Relaxed crystal structures

Sr3Sn (Pm-3m), relaxed in r2SCAN:
{"group": "Pm-3m", "cell": {"a": 5.345}, "sites": [["Sn", "1a", 0, 0, 0], ["Sr", "3c", 0, 0.5, 0.5]]}

Ba9Sn3O2 (P-3m1), relaxed in r2SCAN:
{"group": "P-3m1", "cell": {"a": 7.79, "c": 9.55}, "sites": [["Ba", "3e", 0.5, 0, 0], ["Ba", "6i", 0.1723, 0.8277, 0.3248], ["Sn", "1a", 0, 0, 0], ["Sn", "2d", "1/3", "2/3", 0.6653], ["O", "2d", "1/3", "2/3", 0.1683]]}
